Relaxed structures from a DFT study of a free-standing (001) film of 2 cation layers cut from monoclinic (P21/c) Hf0.5Zr0.5O2; Hf and Zr in alternate planes, in-plane lattice relaxed, with areas as cut, bare

They can include metastable forms, forms that only their symmetry keeps from distorting, and reference structures, such as a clean host or a free molecule. Many lattices were held, and may come from another functional. Learned potentials proposed many of the starting structures, and made any amorphous part.

A film (2 Hf, 8 O and 2 Zr atoms), relaxed in r2SCAN+rVV10 with the lattice free:
12
Lattice="5.0883 -0.4594 0 -0.4683 5.0861 0 0 0 18.5" pbc="T T F"
O 3.789 0.821 6.978
O 1.016 3.637 6.978
Zr -0.141 2.458 8.018
Hf 2.169 4.772 8.08
O 1.262 1.084 8.772
O 3.544 3.373 8.771
O 3.778 0.83 9.728
O 1.028 3.628 9.728
Hf 2.403 2.229 10.42
Zr -0.375 5.002 10.481
O 1.251 1.094 11.522
O 3.555 3.364 11.521
